Relaxed structures from a DFT study of these cases, among others:
- the (11-21) surface of VSi2 (P6222)
- the (10-12) surface of VSi2 (P6222)
- the (10-10) surface of VSi2 (P6222)
- the (11-20) surface of VSi2 (P6222)
- the (10-11) surface of VSi2 (P6222)
- the (10-13) surface of VSi2 (P6222)
- the (11-22) surface of VSi2 (P6222)
- the (0001) surface of VSi2 (P6222)

They can include metastable forms and reference structures, such as a clean host or a free molecule. Learned potentials proposed many of the starting structures, and made any amorphous part.

A slab (42 Si and 19 V atoms), relaxed in rev-vdW-DF2 with the first 13 atoms held:
61
Lattice="4.5613 0 0 -2.2807 13.4475 0 0 0 26" pbc="T T F"
Si 0 0.461 10.951
V 1.14 4.338 11.276
V 1.14 8.82 11.276
Si 0 12.697 11.601
Si 3.446 3.165 11.905
Si -1.165 7.647 11.905
V 2.281 11.562 12.21
Si 1.115 2.03 12.514
Si 1.165 6.512 12.514
Si 0 10.427 12.819
V 3.421 0.856 13.143
V 3.421 5.339 13.143
Si 2.281 9.216 13.468
Si -0.053 9.517 5.988
Si 3.474 4.588 6.238
Si 3.304 0.135 6.384
V 2.279 8.645 6.717
Si -1.145 12.369 6.881
Si 1.09 3.445 6.972
Si 0.019 7.362 7.228
V 3.398 2.324 7.567
V 1.178 11.248 7.569
Si 2.28 6.267 7.701
Si 1.151 1.152 8.004
Si -1.092 10.155 8.129
V -0.012 5.083 8.52
Si 3.431 0.001 8.787
Si 1.101 8.96 8.805
Si 2.283 3.968 9.063
V -1.129 7.803 9.432
V -1.146 12.287 9.427
Si 0.009 2.709 9.719
Si 1.2 6.64 10.017
Si 1.113 11.113 10.042
V 2.277 1.582 10.329
Si -1.117 9.993 10.635
Si 3.403 5.517 10.651
Si 1.123 4.16 13.768
Si -1.117 13.131 13.784
V -0.003 8.095 14.09
Si 3.481 3.036 14.402
Si 1.113 12.012 14.378
Si 2.29 6.968 14.7
V 1.152 1.873 14.988
V -1.146 10.838 14.992
Si 0.002 5.709 15.357
Si 3.381 0.717 15.615
Si 1.15 9.676 15.633
V 2.268 4.594 15.9
Si -1.092 12.969 16.29
Si -1.129 8.525 16.416
Si 0 3.409 16.719
V 1.118 7.352 16.852
V 1.178 11.877 16.85
Si 2.299 2.315 17.192
Si 3.371 6.232 17.448
Si -1.145 10.755 17.538
V -0.002 1.031 17.703
Si 1.024 9.542 18.036
Si 1.193 5.088 18.182
Si 2.228 0.16 18.432

A slab (44 Si and 22 V atoms), relaxed in rev-vdW-DF2 with the first 18 atoms held:
66
Lattice="7.8231 0 0 0 7.9005 0 0 0 26" pbc="T T F"
V 7.702 1.975 11.25
Si 7.688 4.594 11.23
Si 7.717 7.256 11.27
V 5.316 0 11.559
Si 5.316 2.662 11.559
Si 5.316 5.238 11.559
Si 2.916 7.256 11.847
V 2.93 1.975 11.867
Si 2.944 4.594 11.888
Si 1.194 0.644 13.082
Si 1.223 3.306 13.123
V 1.209 5.925 13.103
Si 6.646 1.288 13.412
V 6.646 3.95 13.412
Si 6.646 6.613 13.412
Si 4.274 0.644 13.741
Si 4.245 3.306 13.7
V 4.26 5.925 13.72
Si 1.266 1.509 5.944
V 1.136 4.037 6.119
Si 1.403 6.593 6.081
Si 6.7 3.207 6.281
Si 6.83 0.595 6.355
V 6.842 5.884 6.476
Si 4.967 7.283 7.42
Si 5.026 4.606 7.491
V 5.054 1.952 7.616
Si 2.663 2.661 7.619
Si 2.667 5.316 7.744
V 2.6 0.054 7.878
V 0.246 1.967 8.225
Si 0.253 7.258 8.166
Si 0.283 4.585 8.265
Si 6.303 0.609 9.349
Si 6.366 3.3 9.414
V 6.356 5.918 9.383
Si 3.956 1.305 9.702
V 4.005 3.976 9.676
Si 3.981 6.635 9.652
Si 1.603 0.65 10.037
Si 1.623 3.281 9.955
V 1.616 5.913 10.028
V 2.523 1.963 14.942
Si 2.536 4.6 14.933
Si 2.516 7.231 15.016
V 0.134 0.026 15.294
Si 0.158 2.685 15.318
Si 0.183 5.255 15.268
V 5.606 1.968 15.587
Si 5.659 4.559 15.621
Si 5.596 7.25 15.556
Si 3.855 0.635 16.705
V 3.893 5.917 16.746
Si 3.886 3.308 16.804
V 1.539 4.004 17.092
Si 1.472 1.366 17.226
V 6.908 5.903 17.354
Si 1.476 6.61 17.352
Si 6.936 0.655 17.479
Si 6.994 3.333 17.551
V 5.119 1.934 18.494
Si 5.132 4.545 18.616
Si 5.262 7.157 18.69
V 3.003 0.087 18.851
Si 2.735 2.642 18.889
Si 2.873 5.46 19.027

A slab (40 Si and 20 V atoms), relaxed in rev-vdW-DF2 with the first 18 atoms held:
60
Lattice="7.8231 0 0 0 7.9005 0 0 0 26" pbc="T T F"
Si 7.688 4.594 10.941
V 7.702 1.975 10.961
Si 7.717 7.256 10.982
V 5.316 0 11.27
Si 5.316 2.662 11.27
Si 5.316 5.238 11.27
V 2.93 1.975 11.579
Si 2.944 4.594 11.599
Si 2.916 7.256 11.559
Si 1.194 0.644 12.794
Si 1.223 3.306 12.834
V 1.209 5.925 12.814
Si 6.646 1.288 13.123
V 6.646 3.95 13.123
Si 6.646 6.613 13.123
Si 4.245 3.306 13.412
V 4.26 5.925 13.432
Si 4.274 0.644 13.452
Si 6.832 0.756 6.077
Si 6.79 3.197 6.068
V 6.717 5.858 6.284
Si 4.914 4.491 7.147
Si 4.965 7.35 7.106
V 4.987 1.959 7.391
Si 2.628 2.611 7.495
Si 2.584 5.501 7.458
V 2.64 0.095 7.666
Si 0.404 4.476 7.725
Si 0.331 7.254 7.771
V 0.284 1.93 7.97
Si 6.335 0.599 9.048
V 6.37 5.894 8.955
Si 6.385 3.305 9.106
V 3.977 3.965 9.392
Si 3.981 6.612 9.36
Si 3.966 1.283 9.46
Si 1.59 3.318 9.683
Si 1.603 0.637 9.783
V 1.602 5.916 9.777
V 2.537 1.965 14.616
Si 2.536 4.587 14.61
Si 2.549 7.269 14.71
Si 0.173 5.233 14.933
V 0.162 0.014 15.001
Si 0.158 2.661 15.033
Si 5.627 4.549 15.346
Si 5.577 7.255 15.287
V 5.592 1.943 15.437
V 3.854 5.88 16.423
Si 3.808 3.304 16.622
Si 3.734 0.526 16.668
V 1.499 4.045 16.727
Si 1.555 1.551 16.935
Si 1.51 6.561 16.898
V 6.975 5.909 17.002
Si 7.048 0.541 17.246
Si 6.997 3.4 17.287
V 5.245 1.908 18.109
Si 5.13 4.706 18.316
Si 5.172 7.148 18.325

A slab (48 Si and 24 V atoms), relaxed in rev-vdW-DF2 with the first 18 atoms held:
72
Lattice="7.8231 0 0 0 7.9005 0 0 0 27" pbc="T T F"
Si 6.358 0.644 11.559
Si 6.387 3.306 11.599
V 6.372 5.925 11.579
Si 3.986 1.288 11.888
V 3.986 3.95 11.888
Si 3.986 6.613 11.888
Si 1.615 0.644 12.217
Si 1.586 3.306 12.176
V 1.6 5.925 12.196
V 7.702 1.975 13.432
Si 7.688 4.594 13.411
Si 7.717 7.256 13.452
V 5.316 0 13.741
Si 5.316 2.662 13.741
Si 5.316 5.238 13.741
V 2.93 1.975 14.049
Si 2.916 7.256 14.029
Si 2.944 4.594 14.07
Si 2.324 4.45 5.916
Si 2.388 7.302 6.034
V 2.316 1.924 6.141
Si 0.021 2.589 6.256
Si 0.015 5.483 6.289
V 7.792 0.092 6.436
Si 5.455 7.244 6.608
Si 5.553 4.527 6.653
V 5.504 1.945 6.79
Si 3.704 0.626 7.786
Si 3.705 3.315 7.781
V 3.711 5.918 7.803
Si 1.311 1.278 8.233
V 1.296 3.965 8.169
Si 1.324 6.621 8.156
Si 6.766 3.301 8.465
V 6.765 5.909 8.54
Si 6.779 0.627 8.576
V 5.038 1.973 9.718
Si 5.019 4.57 9.688
Si 5.038 7.239 9.732
V 2.674 0.005 10.034
Si 2.665 2.68 10.01
Si 2.656 5.249 10.008
Si 0.271 7.245 10.341
V 0.278 1.976 10.372
Si 0.284 4.594 10.37
Si 1.195 0.644 15.259
Si 1.208 3.295 15.287
V 1.201 5.926 15.256
Si 6.647 1.299 15.62
V 6.629 3.955 15.594
Si 6.637 6.63 15.618
Si 4.284 0.62 15.94
Si 4.265 3.289 15.897
V 4.265 5.923 15.91
V 2.537 1.958 17.088
Si 2.524 4.577 17.053
Si 2.537 7.251 17.164
Si 0.169 5.228 17.395
V 0.183 0.015 17.459
Si 0.155 2.67 17.472
V 5.592 1.968 17.825
Si 5.599 4.575 17.842
Si 5.598 7.265 17.848
V 3.798 5.895 18.838
Si 3.75 0.576 18.975
Si 3.847 3.293 19.019
V 1.511 4.041 19.192
Si 1.465 1.532 19.339
Si 1.459 6.538 19.372
V 6.987 5.874 19.488
Si 6.914 3.351 19.594
Si 6.98 0.499 19.714
